Relaxed structures from a DFT study of CH2 adsorbed on Co/Si-terminated CoSi(100) precovered with 15.4 Si per nm²

They can include metastable forms and reference structures, such as a clean host or a free molecule. Learned potentials proposed many of the starting structures, and made any amorphous part.

A slab (CCo48H2Si66), relaxed in rev-vdW-DF2 with the first 48 atoms held:
117
Lattice="12.4992 0 0 -3.1248 9.3744 0 0 0 25" pbc="T T F"
Co 0 2.219 6
Co 6.25 2.219 6
Co 3.125 5.344 6
Co 9.374 5.344 6
Co 0 8.469 6
Co 6.25 8.469 6
Si 0.983 0 6.055
Si 7.232 0 6.055
Si 4.107 3.125 6.055
Si 10.357 3.125 6.055
Si 0.983 6.25 6.055
Si 7.232 6.25 6.055
Si 4.687 0.58 6.874
Si 10.937 0.58 6.874
Co 2.468 1.562 6.929
Co 8.718 1.562 6.929
Si 1.562 3.704 6.874
Si 7.812 3.704 6.874
Co -0.657 4.687 6.929
Co 5.593 4.687 6.929
Si -1.562 6.829 6.874
Si 4.687 6.829 6.874
Co 2.468 7.812 6.929
Co 8.718 7.812 6.929
Co 4.687 2.468 8.21
Co 10.937 2.468 8.21
Co 1.562 5.593 8.21
Co 7.812 5.593 8.21
Co -1.562 8.718 8.21
Co 4.687 8.718 8.21
Si 0.58 1.562 8.264
Si 6.829 1.562 8.264
Si 3.704 4.687 8.264
Si 9.954 4.687 8.264
Si 0.58 7.812 8.264
Si 6.829 7.812 8.264
Co 5.344 0 9.139
Co 11.594 0 9.139
Si 3.125 0.983 9.084
Si 9.374 0.983 9.084
Co 2.219 3.125 9.139
Co 8.469 3.125 9.139
Si 0 4.107 9.084
Si 6.25 4.107 9.084
Co -0.906 6.25 9.139
Co 5.344 6.25 9.139
Si 3.125 7.232 9.084
Si 9.374 7.232 9.084
Co 0.007 2.213 10.428
Co 6.248 2.213 10.435
Co 3.136 5.34 10.441
Co 9.362 5.329 10.438
Co 0.002 8.462 10.434
Co 6.258 8.456 10.425
Si 0.995 0.004 10.478
Si 7.237 0.003 10.468
Si 4.114 3.135 10.479
Si 10.359 3.127 10.475
Si 7.236 6.247 10.491
Si 0.989 6.252 10.48
Si 4.692 0.58 11.29
Si 10.946 0.575 11.275
Co 2.492 1.58 11.347
Co 8.728 1.553 11.343
Si 1.565 3.712 11.291
Si 7.812 3.702 11.294
Co -0.656 4.694 11.333
Si -1.573 6.843 11.269
Si 4.706 6.812 11.289
Co 8.732 7.828 11.344
Co 5.605 4.696 11.379
Co 2.475 7.82 11.35
Co 4.738 8.659 12.627
Si 6.824 1.505 12.742
Si 0.619 1.562 12.68
Co 4.689 2.446 12.661
Co 10.972 2.403 12.659
Co 1.617 5.563 12.677
Co 7.801 5.584 12.696
Si 0.574 7.774 12.746
Si 6.869 7.802 12.709
Co -1.543 8.731 12.668
Si 9.941 4.623 12.766
Si 3.735 4.652 12.765
Si 3.152 0.921 13.489
Si 9.351 0.916 13.472
Co 8.437 3.042 13.537
Si 6.287 3.979 13.508
Si -0.045 4.099 13.458
Co -0.987 6.216 13.471
Si 9.386 7.138 13.462
Si 3.142 7.175 13.46
Co 2.104 3.121 13.642
Co 2.187 9.3 13.583
Co 5.35 6.228 13.704
Co 8.474 9.366 13.671
Si 11.616 1.988 14.887
Si 4.664 2.567 15.045
Si 2.08 5.483 15.027
Si 4.914 8.439 14.958
Si -1.893 9.29 15.005
Si 7.6 6.089 15.058
Si 9.035 4.258 15.439
Si 4.346 4.934 15.436
Si -0.56 7.344 15.398
Si 1.731 7.948 15.476
Si 6.266 0.773 15.629
Si -1.182 5.095 15.59
Si 8.324 2.047 15.7
Si 10.079 0.352 15.777
Si 2.434 1.873 15.783
Si 0.765 3.563 15.774
Si 8.673 8.119 15.903
Si 5.67 6.615 16.364
C 2.361 9.006 16.94
H 4.638 0.073 17.489
H 3.056 8.513 17.633

A slab (CCo48H2Si66), relaxed in rev-vdW-DF2 with the first 48 atoms held:
117
Lattice="12.4992 0 0 -3.1248 9.3744 0 0 0 25" pbc="T T F"
Co 0 2.219 6
Co 6.25 2.219 6
Co 3.125 5.344 6
Co 9.374 5.344 6
Co 0 8.469 6
Co 6.25 8.469 6
Si 0.983 0 6.055
Si 7.232 0 6.055
Si 4.107 3.125 6.055
Si 10.357 3.125 6.055
Si 0.983 6.25 6.055
Si 7.232 6.25 6.055
Si 4.687 0.58 6.874
Si 10.937 0.58 6.874
Co 2.468 1.562 6.929
Co 8.718 1.562 6.929
Si 1.562 3.704 6.874
Si 7.812 3.704 6.874
Co -0.657 4.687 6.929
Co 5.593 4.687 6.929
Si -1.562 6.829 6.874
Si 4.687 6.829 6.874
Co 2.468 7.812 6.929
Co 8.718 7.812 6.929
Co 4.687 2.468 8.21
Co 10.937 2.468 8.21
Co 1.562 5.593 8.21
Co 7.812 5.593 8.21
Co -1.562 8.718 8.21
Co 4.687 8.718 8.21
Si 0.58 1.562 8.264
Si 6.829 1.562 8.264
Si 3.704 4.687 8.264
Si 9.954 4.687 8.264
Si 0.58 7.812 8.264
Si 6.829 7.812 8.264
Co 5.344 0 9.139
Co 11.594 0 9.139
Si 3.125 0.983 9.084
Si 9.374 0.983 9.084
Co 2.219 3.125 9.139
Co 8.469 3.125 9.139
Si 0 4.107 9.084
Si 6.25 4.107 9.084
Co -0.906 6.25 9.139
Co 5.344 6.25 9.139
Si 3.125 7.232 9.084
Si 9.374 7.232 9.084
Co 0.006 2.212 10.431
Co 6.248 2.214 10.431
Co 3.138 5.332 10.439
Co 9.373 5.335 10.445
Co 0.005 8.463 10.421
Co 6.251 8.455 10.424
Si 0.99 0.006 10.47
Si 4.11 3.134 10.483
Si 10.36 3.134 10.473
Si 0.994 6.256 10.468
Si 7.24 6.251 10.49
Si 4.111 9.368 10.475
Si 4.685 0.589 11.275
Si 10.939 0.577 11.274
Co 8.717 1.555 11.343
Si 1.564 3.697 11.292
Si 7.817 3.71 11.289
Co -0.656 4.709 11.346
Si -1.553 6.833 11.285
Si 4.7 6.811 11.297
Co 2.492 7.811 11.328
Co 2.466 1.574 11.373
Co 5.614 4.701 11.363
Co 8.736 7.824 11.355
Co 10.956 2.431 12.647
Co 1.597 5.549 12.643
Co -1.543 8.685 12.647
Si 0.605 1.511 12.734
Si 6.82 1.521 12.734
Co 4.677 2.479 12.655
Co 7.827 5.585 12.698
Si 0.597 7.792 12.715
Si 6.846 7.787 12.707
Co 4.712 8.636 12.664
Si 3.74 4.666 12.763
Si 9.959 4.66 12.776
Si -0.041 4.072 13.446
Si 3.157 0.885 13.487
Si 9.331 0.898 13.455
Co 8.441 3.057 13.513
Si 6.288 3.99 13.486
Si 9.402 7.148 13.472
Si 3.088 7.197 13.497
Co 2.181 9.367 13.476
Co 8.382 9.359 13.597
Co 2.12 3.108 13.684
Co 5.38 6.196 13.696
Co -0.925 6.251 13.657
Si 11.564 1.928 14.849
Si 1.979 5.348 14.942
Si 4.439 2.79 15.028
Si 4.92 8.207 15.015
Si -1.363 8.648 14.982
Si 7.711 6.023 15.075
Si 6.044 1.121 15.397
Si 9.051 4.117 15.485
Si 4.297 5.089 15.456
Si 8.313 1.907 15.615
Si -1.192 4.934 15.592
Si 0.786 3.266 15.745
Si 0.302 7.082 15.738
Si 8.866 8.129 15.723
Si 2.475 8.247 15.667
Si 10.139 0.256 15.76
Si 2.493 1.613 15.813
Si 5.839 6.533 16.448
C -0.645 6.084 17.04
H -1.501 6.633 17.463
H -0.079 5.571 17.827

A slab (CCo48H2Si66), relaxed in rev-vdW-DF2 with the first 48 atoms held:
117
Lattice="12.4992 0 0 -3.1248 9.3744 0 0 0 25" pbc="T T F"
Co 0 2.219 6
Co 6.25 2.219 6
Co 3.125 5.344 6
Co 9.374 5.344 6
Co 0 8.469 6
Co 6.25 8.469 6
Si 0.983 0 6.055
Si 7.232 0 6.055
Si 4.107 3.125 6.055
Si 10.357 3.125 6.055
Si 0.983 6.25 6.055
Si 7.232 6.25 6.055
Si 4.687 0.58 6.874
Si 10.937 0.58 6.874
Co 2.468 1.562 6.929
Co 8.718 1.562 6.929
Si 1.562 3.704 6.874
Si 7.812 3.704 6.874
Co -0.657 4.687 6.929
Co 5.593 4.687 6.929
Si -1.562 6.829 6.874
Si 4.687 6.829 6.874
Co 2.468 7.812 6.929
Co 8.718 7.812 6.929
Co 4.687 2.468 8.21
Co 10.937 2.468 8.21
Co 1.562 5.593 8.21
Co 7.812 5.593 8.21
Co -1.562 8.718 8.21
Co 4.687 8.718 8.21
Si 0.58 1.562 8.264
Si 6.829 1.562 8.264
Si 3.704 4.687 8.264
Si 9.954 4.687 8.264
Si 0.58 7.812 8.264
Si 6.829 7.812 8.264
Co 5.344 0 9.139
Co 11.594 0 9.139
Si 3.125 0.983 9.084
Si 9.374 0.983 9.084
Co 2.219 3.125 9.139
Co 8.469 3.125 9.139
Si 0 4.107 9.084
Si 6.25 4.107 9.084
Co -0.906 6.25 9.139
Co 5.344 6.25 9.139
Si 3.125 7.232 9.084
Si 9.374 7.232 9.084
Co 0.004 2.208 10.42
Co 6.252 2.21 10.43
Co 3.143 5.338 10.437
Co 9.368 5.347 10.438
Co 0.005 8.467 10.437
Co 6.253 8.454 10.431
Si 0.99 0.004 10.476
Si 4.116 3.127 10.472
Si 10.358 3.133 10.468
Si 0.992 6.263 10.477
Si 7.236 6.259 10.493
Si 4.109 9.363 10.493
Si 4.697 0.578 11.282
Si 10.942 0.575 11.271
Co 8.72 1.562 11.331
Si 1.559 3.704 11.274
Si 7.813 3.721 11.278
Co -0.659 4.695 11.322
Si -1.551 6.841 11.285
Si 4.701 6.817 11.309
Co 2.48 7.808 11.35
Co 2.476 1.58 11.359
Co 5.611 4.695 11.351
Co 8.723 7.834 11.374
Co 10.966 2.407 12.636
Co 4.69 2.452 12.649
Co 1.616 5.545 12.627
Si 0.597 1.541 12.695
Si 3.743 4.643 12.732
Co 7.821 5.601 12.692
Si 6.853 7.806 12.735
Co -1.57 8.716 12.654
Co 4.719 8.651 12.68
Si 6.842 1.531 12.766
Si 9.967 4.67 12.758
Si 0.601 7.801 12.799
Si 9.333 0.941 13.435
Si -0.043 4.083 13.436
Si 3.151 0.876 13.468
Co 8.449 3.105 13.483
Si 6.285 3.999 13.477
Co -0.905 6.239 13.528
Si 9.412 7.142 13.495
Si 3.114 7.19 13.506
Co 2.209 9.366 13.517
Co 2.107 3.099 13.628
Co 5.383 6.211 13.692
Co 8.45 9.37 13.707
Si 11.489 2.022 14.887
Si 2.268 5.177 14.861
Si 4.485 2.613 15.002
Si -1.788 9.114 15.024
Si 7.733 6.006 15.069
Si 4.986 7.939 15.252
Si 9.178 4.173 15.406
Si 4.533 4.895 15.447
Si 6.193 1.142 15.472
Si -0.383 7.288 15.533
Si 8.419 1.998 15.619
Si -1.107 5.064 15.596
Si 2.622 8.298 15.615
Si 9.96 0.152 15.663
Si 2.376 1.775 15.8
Si 0.762 3.483 15.755
Si 8.703 8.095 15.936
Si 5.94 6.263 16.636
C 1.147 7.657 16.634
H 1.414 6.777 17.238
H 0.843 8.469 17.319
